Relaxed structures: Pm-3m Rb3AuO(100) on Fm-3m BaTe(100)

4 cells of Rb3AuO(100) on 5 of BaTe(100), with [010] along [01-3]; the film is strained by +1.6% and +1.6% in the plane and −0.4% along its normal. The learned potential PET-MAD placed the film on the substrate, for up to three pairs of terminations. DFT then relaxed up to 6 Å on each side of the interface, with the rest of the substrate held and the rest of the film rigid, and the same atoms of each slab alone.

The interface (20 Au, 30 Ba, 20 O, 60 Rb and 30 Te atoms), relaxed in r2SCAN+rVV10:
160
Lattice="4.9642 9.9285 0 -9.9285 4.9642 0 0 0 60.48" pbc="T T F"
Te -9.924 4.969 6.701
Te -4.959 4.969 6.701
Te 0.005 4.969 6.701
Te -4.959 9.933 6.701
Te 0.005 9.933 6.701
Ba -2.476 2.485 6.78
Ba -7.44 7.449 6.78
Ba -2.476 7.449 6.78
Ba 2.488 7.449 6.78
Ba -2.476 12.414 6.78
Te -2.478 2.489 10.202
Ba -9.922 4.97 10.181
Ba -4.958 4.97 10.181
Ba 0.006 4.97 10.181
Te -7.443 7.453 10.202
Te -2.478 7.453 10.202
Te 2.486 7.453 10.202
Ba -4.958 9.934 10.181
Ba 0.007 9.934 10.181
Te -2.478 12.417 10.202
Te 0 0 13.703
Ba -2.482 2.482 13.703
Te -4.964 4.964 13.703
Te 0 4.964 13.703
Ba -7.446 7.446 13.703
Ba -2.482 7.446 13.703
Ba 2.482 7.446 13.703
Te -4.964 9.928 13.703
Te 0 9.928 13.703
Ba -2.482 12.411 13.703
Ba 0 0 17.214
Te -2.482 2.482 17.214
Ba -4.964 4.964 17.214
Ba 0 4.964 17.214
Te -7.446 7.446 17.214
Te -2.482 7.446 17.214
Te 2.482 7.446 17.214
Ba -4.964 9.928 17.214
Ba 0 9.928 17.214
Te -2.482 12.411 17.214
Ba -2.482 12.421 20.628
Te 0.014 4.943 20.717
Te -4.936 4.984 20.712
Ba -2.431 7.465 20.732
Te -4.998 9.895 20.651
Te -0.01 9.938 20.709
Ba -2.474 2.415 20.821
Te -9.921 4.962 20.755
Ba -7.485 7.393 20.783
Ba 2.474 7.517 20.766
Ba -4.931 9.926 23.956
Te -2.486 12.412 23.97
Ba 0.018 4.929 24.103
Ba -4.975 4.963 24.094
Te -2.529 7.394 24.305
Te 2.399 7.389 24.282
Te -2.439 2.591 24.442
Ba -0.052 10.066 24.535
Te -7.345 7.546 24.642
Ba -4.853 14.732 24.778
O -0.31 10.341 26.884
O -4.982 13.797 26.935
Rb 2.456 10.206 27.245
Rb -2.377 12.33 27.333
Rb -6.235 11.559 27.407
Rb -1.473 8.208 27.585
Rb -7.628 8.049 29.232
Rb -2.758 5.34 29.389
Rb 0.115 11.261 29.483
Rb -4.59 14.244 29.513
Au -3.873 9.808 29.587
Au 1.127 7.213 29.684
Au -1.368 2.249 30.048
Au -6.154 4.661 29.962
O -2.584 5.862 31.926
O -7.528 8.362 31.884
Rb -6.296 10.938 31.887
Rb -4.986 7.282 32.044
Rb -1.364 8.404 31.963
Rb -0.008 4.778 32.081
Rb 2.361 9.553 32.12
O -0.114 10.854 32.081
Rb -2.622 12.065 32.113
O -5.035 13.41 32.063
Rb -3.821 3.413 32.391
Rb -8.751 5.966 32.428
Au -1.315 2.203 34.757
Au -6.279 4.685 34.757
Rb -2.556 5.926 34.757
Au 1.167 7.167 34.757
Rb -7.52 8.408 34.757
Au -3.797 9.649 34.757
Rb -0.074 10.89 34.757
Rb -5.038 13.372 34.757
Rb -3.797 3.444 37.478
Rb -0.074 4.685 37.478
Rb -8.761 5.926 37.478
O -2.556 5.926 37.478
Rb -5.038 7.167 37.478
O -7.52 8.408 37.478
Rb -1.315 8.408 37.478
Rb 2.408 9.649 37.478
Rb -6.279 10.89 37.478
O -0.074 10.89 37.478
Rb -2.556 12.131 37.478
O -5.038 13.372 37.478
Au -1.315 2.203 40.199
Au -6.279 4.685 40.199
Rb -2.556 5.926 40.199
Au 1.167 7.167 40.199
Rb -7.52 8.408 40.199
Au -3.797 9.649 40.199
Rb -0.074 10.89 40.199
Rb -5.038 13.372 40.199
Rb -3.797 3.444 42.92
Rb -0.074 4.685 42.92
Rb -8.761 5.926 42.92
O -2.556 5.926 42.92
Rb -5.038 7.167 42.92
O -7.52 8.408 42.92
Rb -1.315 8.408 42.92
Rb 2.408 9.649 42.92
Rb -6.279 10.89 42.92
O -0.074 10.89 42.92
Rb -2.556 12.131 42.92
O -5.038 13.372 42.92
Au -1.315 2.203 45.641
Au -6.279 4.685 45.641
Rb -2.556 5.926 45.641
Au 1.167 7.167 45.641
Rb -7.52 8.408 45.641
Au -3.797 9.649 45.641
Rb -0.074 10.89 45.641
Rb -5.038 13.372 45.641
Rb -1.32 8.394 48.04
Rb -6.285 10.876 48.04
Rb 2.434 9.692 48.229
Rb -2.53 12.174 48.229
Rb -0.135 4.557 48.448
O -2.559 5.931 48.383
Rb -5.1 7.039 48.448
O -7.524 8.413 48.383
O -0.089 10.861 48.41
O -5.054 13.343 48.41
Rb -3.787 3.463 48.515
Rb -8.751 5.945 48.515
Au 1.229 7.305 50.615
Au -3.735 9.787 50.615
Rb -0.2 10.639 50.949
Rb -5.164 13.121 50.949
Au -1.469 1.915 50.953
Au -6.433 4.398 50.953
Rb -2.184 6.664 51.003
Rb -7.148 9.146 51.003
Rb -3.722 3.622 53.189
Rb -8.686 6.104 53.189
O -2.648 5.788 53.418
O -7.612 8.27 53.418
Rb 0.162 5.154 53.726
Rb -4.802 7.636 53.726

The strained slab of Pm-3m Rb3AuO(100) alone (20 Au, 20 O and 60 Rb atoms), relaxed in r2SCAN+rVV10:
100
Lattice="4.9642 9.9285 0 -9.9285 4.9642 0 0 0 40.32" pbc="T T F"
Rb 2.611 10.066 6.636
Rb -2.353 12.548 6.636
O -0.181 10.716 6.968
O -5.145 13.198 6.968
Rb -1.253 8.558 7.191
Rb -6.217 11.04 7.191
Rb 0.285 11.612 9.342
Rb -4.679 14.094 9.342
Rb -2.699 5.646 9.428
Au 0.99 6.834 9.416
Rb -7.663 8.128 9.428
Au -3.974 9.316 9.416
Au -1.262 2.316 9.775
Au -6.226 4.798 9.775
Rb -1.321 8.404 11.824
Rb -6.286 10.886 11.824
Rb 2.328 9.497 11.866
Rb -2.636 11.979 11.866
O -2.587 5.871 11.967
O -7.551 8.353 11.967
O -0.092 10.863 11.995
O -5.057 13.345 11.995
Rb -0.067 4.704 12.125
Rb -5.031 7.186 12.125
Rb -3.822 3.398 12.315
Rb -8.787 5.88 12.315
Au -1.332 2.174 14.717
Au -6.296 4.657 14.717
Rb -2.573 5.898 14.717
Au 1.15 7.139 14.717
Rb -7.537 8.38 14.717
Au -3.814 9.621 14.717
Rb -0.091 10.862 14.717
Rb -5.055 13.344 14.717
Rb -3.814 3.416 17.438
Rb -0.091 4.657 17.438
Rb -8.778 5.898 17.438
O -2.573 5.898 17.438
Rb -5.055 7.139 17.438
O -7.537 8.38 17.438
Rb -1.332 8.38 17.438
Rb 2.391 9.621 17.438
Rb -6.296 10.862 17.438
O -0.091 10.862 17.438
Rb -2.573 12.103 17.438
O -5.055 13.344 17.438
Au -1.332 2.174 20.159
Au -6.296 4.657 20.159
Rb -2.573 5.898 20.159
Au 1.15 7.139 20.159
Rb -7.537 8.38 20.159
Au -3.814 9.621 20.159
Rb -0.091 10.862 20.159
Rb -5.055 13.344 20.159
Rb -3.814 3.416 22.88
Rb -0.091 4.657 22.88
Rb -8.778 5.898 22.88
O -2.573 5.898 22.88
Rb -5.055 7.139 22.88
O -7.537 8.38 22.88
Rb -1.332 8.38 22.88
Rb 2.391 9.621 22.88
Rb -6.296 10.862 22.88
O -0.091 10.862 22.88
Rb -2.573 12.103 22.88
O -5.055 13.344 22.88
Au -1.332 2.174 25.601
Au -6.296 4.657 25.601
Rb -2.573 5.898 25.601
Au 1.15 7.139 25.601
Rb -7.537 8.38 25.601
Au -3.814 9.621 25.601
Rb -0.091 10.862 25.601
Rb -5.055 13.344 25.601
Rb -1.337 8.366 28
Rb -6.302 10.848 28
Rb 2.417 9.664 28.189
Rb -2.547 12.146 28.189
O -2.576 5.903 28.343
O -7.541 8.385 28.343
Rb -0.152 4.529 28.408
Rb -5.117 7.011 28.408
O -0.106 10.833 28.37
O -5.071 13.315 28.37
Rb -3.804 3.435 28.475
Rb -8.768 5.917 28.475
Au 1.212 7.276 30.575
Au -3.752 9.759 30.575
Au -1.486 1.887 30.913
Au -6.45 4.37 30.913
Rb -0.217 10.611 30.909
Rb -5.181 13.093 30.909
Rb -2.201 6.636 30.963
Rb -7.165 9.118 30.963
Rb -3.739 3.594 33.148
Rb -8.703 6.076 33.148
O -2.665 5.76 33.377
O -7.629 8.242 33.377
Rb 0.145 5.126 33.686
Rb -4.819 7.608 33.686

The interface (20 Au, 30 Ba, 20 O, 60 Rb and 30 Te atoms), relaxed in r2SCAN+rVV10:
160
Lattice="4.9642 9.9285 0 -9.9285 4.9642 0 0 0 60.48" pbc="T T F"
Te -9.924 4.969 6.622
Te -4.959 4.969 6.622
Te 0.005 4.969 6.622
Te -4.959 9.933 6.622
Te 0.005 9.933 6.622
Ba -2.476 2.485 6.702
Ba -7.44 7.449 6.702
Ba -2.476 7.449 6.702
Ba 2.488 7.449 6.702
Ba -2.476 12.414 6.702
Te -2.478 2.489 10.123
Ba -9.922 4.97 10.103
Ba -4.958 4.97 10.103
Ba 0.006 4.97 10.103
Te -7.443 7.453 10.123
Te -2.478 7.453 10.123
Te 2.486 7.453 10.123
Ba -4.958 9.934 10.103
Ba 0.007 9.934 10.103
Te -2.478 12.417 10.123
Te 0 0 13.625
Ba -2.482 2.482 13.625
Te -4.964 4.964 13.625
Te 0 4.964 13.625
Ba -7.446 7.446 13.625
Ba -2.482 7.446 13.625
Ba 2.482 7.446 13.625
Te -4.964 9.928 13.625
Te 0 9.928 13.625
Ba -2.482 12.411 13.625
Ba 0 0 17.135
Te -2.482 2.482 17.135
Ba -4.964 4.964 17.135
Ba 0 4.964 17.135
Te -7.446 7.446 17.135
Te -2.482 7.446 17.135
Te 2.482 7.446 17.135
Ba -4.964 9.928 17.135
Ba 0 9.928 17.135
Te -2.482 12.411 17.135
Te -0.003 0.015 20.572
Ba 2.474 7.413 20.56
Te -4.957 9.916 20.602
Te 0.004 9.926 20.621
Ba -2.482 12.395 20.641
Ba -2.489 2.498 20.713
Te -0.014 4.948 20.719
Te -4.972 4.953 20.683
Ba -2.486 7.429 20.67
Ba -7.439 7.463 20.684
Ba -9.898 4.997 23.916
Te 2.531 7.447 23.915
Ba 0.033 9.808 24.041
Ba -5.022 9.9 24.089
Te -2.491 12.444 24.134
Ba -4.962 4.965 24.176
Te -7.476 7.414 24.241
Te -2.552 7.454 24.164
Ba 0.025 5.046 24.302
Te -2.49 2.437 24.387
Au -0.158 7.56 26.76
Rb -2.117 10.476 27.086
Rb 3.285 8.503 27.18
Au -5.527 10.065 27.26
Rb -2.016 4.367 28.544
Rb -7.074 7.077 28.471
Rb -3.278 7.929 29.093
O -4.513 5.641 29.334
Rb 1.626 5.709 29.259
O 0.44 3.271 29.426
O -1.943 10.784 29.559
O 3.106 8.421 29.667
Rb 0.463 9.374 29.815
Rb -5.749 3.341 29.935
Rb -4.489 11.848 30.035
Rb -0.693 0.924 30.245
Rb 0.65 3.526 32.14
Rb -4.465 5.872 32.093
Au -0.756 6.979 32.246
Rb 2.763 7.989 32.283
Au -5.731 9.473 32.334
Rb -2.029 10.436 32.25
Au -3.373 1.927 32.357
Au -8.186 4.426 32.4
Rb -0.771 0.759 34.905
Rb -5.735 3.241 34.905
O 0.47 3.241 34.905
Rb -2.012 4.483 34.905
O -4.494 5.724 34.905
Rb 1.711 5.724 34.905
Rb -6.976 6.965 34.905
Rb -3.253 8.206 34.905
O 2.952 8.206 34.905
Rb 0.47 9.447 34.905
O -2.012 10.688 34.905
Rb -4.494 11.929 34.905
Au -3.253 2.001 37.626
Rb 0.47 3.241 37.626
Au -8.217 4.483 37.626
Rb -4.494 5.724 37.626
Au -0.771 6.965 37.626
Rb 2.952 8.206 37.626
Au -5.735 9.447 37.626
Rb -2.012 10.688 37.626
Rb -0.771 0.759 40.347
Rb -5.735 3.241 40.347
O 0.47 3.241 40.347
Rb -2.012 4.483 40.347
O -4.494 5.724 40.347
Rb 1.711 5.724 40.347
Rb -6.976 6.965 40.347
Rb -3.253 8.206 40.347
O 2.952 8.206 40.347
Rb 0.47 9.447 40.347
O -2.012 10.688 40.347
Rb -4.494 11.929 40.347
Au -3.253 2.001 43.068
Rb 0.47 3.241 43.068
Au -8.217 4.483 43.068
Rb -4.494 5.724 43.068
Au -0.771 6.965 43.068
Rb 2.952 8.206 43.068
Au -5.735 9.447 43.068
Rb -2.012 10.688 43.068
Rb -0.771 0.759 45.789
Rb -5.735 3.241 45.789
O 0.47 3.241 45.789
Rb -2.012 4.483 45.789
O -4.494 5.724 45.789
Rb 1.711 5.724 45.789
Rb -6.976 6.965 45.789
Rb -3.253 8.206 45.789
O 2.952 8.206 45.789
Rb 0.47 9.447 45.789
O -2.012 10.688 45.789
Rb -4.494 11.929 45.789
Au -0.811 6.89 48.373
Au -5.776 9.372 48.373
Au -3.234 2.056 48.496
Rb 0.415 3.133 48.482
Au -8.198 4.538 48.496
Rb -4.55 5.615 48.482
Rb 3.034 8.386 48.507
Rb -1.931 10.868 48.507
Rb 1.766 5.822 50.678
Rb -3.198 8.304 50.678
Rb -2.032 4.435 50.923
Rb -6.996 6.917 50.923
O 2.944 8.188 51.179
O -2.02 10.67 51.179
O 0.557 3.422 51.315
O -4.408 5.904 51.315
Rb -0.812 0.671 51.372
Rb -5.776 3.153 51.372
Rb 0.528 9.545 51.848
Rb -4.436 12.027 51.848
Au -3.01 2.501 53.6
Au -7.974 4.983 53.6
Rb 0.403 3.117 53.84
Rb -4.561 5.599 53.84

The strained slab of Pm-3m Rb3AuO(100) alone (20 Au, 20 O and 60 Rb atoms), relaxed in r2SCAN+rVV10:
100
Lattice="4.9642 9.9285 0 -9.9285 4.9642 0 0 0 40.32" pbc="T T F"
Rb 2.888 8.079 6.678
Rb -2.093 10.543 6.663
Au -0.514 7.478 6.931
Au -5.487 9.959 6.944
Rb -1.95 4.61 8.67
Rb -6.914 7.09 8.674
Rb 1.661 5.63 9.038
Rb -3.297 8.118 9.051
O 3.045 8.401 9.2
O -1.923 10.878 9.186
O 0.472 3.255 9.342
O -4.486 5.743 9.338
Rb 0.454 9.425 9.581
Rb -4.507 11.907 9.591
Rb -5.673 3.372 9.819
Rb -0.711 0.892 9.861
Rb 0.614 3.509 11.982
Rb -4.381 5.963 11.981
Au -0.745 7.029 12.025
Rb 2.872 8.065 11.994
Au -5.707 9.51 12.028
Rb -2.07 10.566 11.994
Au -3.318 1.912 12.158
Au -8.251 4.398 12.156
Rb -0.772 0.763 14.695
Rb -5.736 3.245 14.695
O 0.469 3.245 14.695
Rb -2.013 4.487 14.695
O -4.495 5.728 14.695
Rb 1.71 5.728 14.695
Rb -6.977 6.969 14.695
Rb -3.254 8.21 14.695
O 2.951 8.21 14.695
Rb 0.469 9.451 14.695
O -2.013 10.692 14.695
Rb -4.495 11.933 14.695
Au -3.254 2.005 17.416
Rb 0.469 3.245 17.416
Au -8.218 4.487 17.416
Rb -4.495 5.728 17.416
Au -0.772 6.969 17.416
Rb 2.951 8.21 17.416
Au -5.736 9.451 17.416
Rb -2.013 10.692 17.416
Rb -0.772 0.763 20.137
Rb -5.736 3.245 20.137
O 0.469 3.245 20.137
Rb -2.013 4.487 20.137
O -4.495 5.728 20.137
Rb 1.71 5.728 20.137
Rb -6.977 6.969 20.137
Rb -3.254 8.21 20.137
O 2.951 8.21 20.137
Rb 0.469 9.451 20.137
O -2.013 10.692 20.137
Rb -4.495 11.933 20.137
Au -3.254 2.005 22.858
Rb 0.469 3.245 22.858
Au -8.218 4.487 22.858
Rb -4.495 5.728 22.858
Au -0.772 6.969 22.858
Rb 2.951 8.21 22.858
Au -5.736 9.451 22.858
Rb -2.013 10.692 22.858
Rb -0.772 0.763 25.579
Rb -5.736 3.245 25.579
O 0.469 3.245 25.579
Rb -2.013 4.487 25.579
O -4.495 5.728 25.579
Rb 1.71 5.728 25.579
Rb -6.977 6.969 25.579
Rb -3.254 8.21 25.579
O 2.951 8.21 25.579
Rb 0.469 9.451 25.579
O -2.013 10.692 25.579
Rb -4.495 11.933 25.579
Au -0.812 6.894 28.163
Au -5.777 9.376 28.163
Au -3.235 2.06 28.286
Rb 0.414 3.137 28.271
Au -8.199 4.542 28.286
Rb -4.551 5.62 28.271
Rb 3.032 8.39 28.296
Rb -1.932 10.872 28.296
Rb 1.765 5.826 30.467
Rb -3.2 8.308 30.467
Rb -2.033 4.439 30.712
Rb -6.997 6.921 30.712
O 2.943 8.192 30.968
O -2.021 10.674 30.968
O 0.556 3.426 31.105
O -4.409 5.908 31.105
Rb -0.813 0.675 31.161
Rb -5.777 3.157 31.161
Rb 0.527 9.549 31.638
Rb -4.437 12.031 31.638
Au -3.011 2.505 33.39
Au -7.975 4.987 33.39
Rb 0.402 3.121 33.63
Rb -4.563 5.603 33.63
